Relaxed surfaces of PbCd3Ti4O12 (R-3)

Miller indices refer to the conventional cell with roughly a = 5.2 Å, c = 66.2 Å. A slab's termination, or an adsorbate's site, needn't be the most stable one. Unless it was free, the lattice is the bulk crystal's, which may come from another functional.

A (0001) slab (6 Cd, 24 O, 2 Pb and 8 Ti atoms), relaxed in r2SCAN:
40
Lattice="5.229 0 0 -2.6145 4.5284 0 0 0 34.052" pbc="T T F"
Pb 0 0 7.35
O 1.903 0.013 8.517
O 4.266 1.642 8.517
O 1.674 2.874 8.517
Ti 0 3.019 9.381
Ti 2.614 1.509 9.767
O 0.982 1.772 10.684
O -1.571 2.792 10.684
O 0.589 4.493 10.684
Cd 0 0 11.595
Cd 0 3.019 12.515
O 1.563 0.206 13.433
O 4.269 1.25 13.433
O 2.012 3.072 13.433
Ti 2.614 1.509 14.284
Ti 0 0 14.791
O 3.572 0.253 15.642
O 1.047 1.308 15.642
O 3.224 2.967 15.642
Cd 0 3.019 16.59
Cd 2.614 1.509 17.462
O -0.61 1.561 18.41
O 1.567 3.22 18.41
O -0.958 4.276 18.41
Ti 0 0 19.261
Ti 0 3.019 19.768
O 0.603 1.456 20.619
O -1.655 3.278 20.619
O 1.052 4.322 20.619
Cd 2.614 1.509 21.537
Cd 0 0 22.457
O 2.026 0.035 23.368
O 4.185 1.737 23.368
O 1.632 2.756 23.368
Ti 0 3.019 24.285
Ti 2.614 1.509 24.671
O 0.94 1.654 25.535
O -1.652 2.887 25.535
O 0.712 4.516 25.535
Pb 0 0 26.702
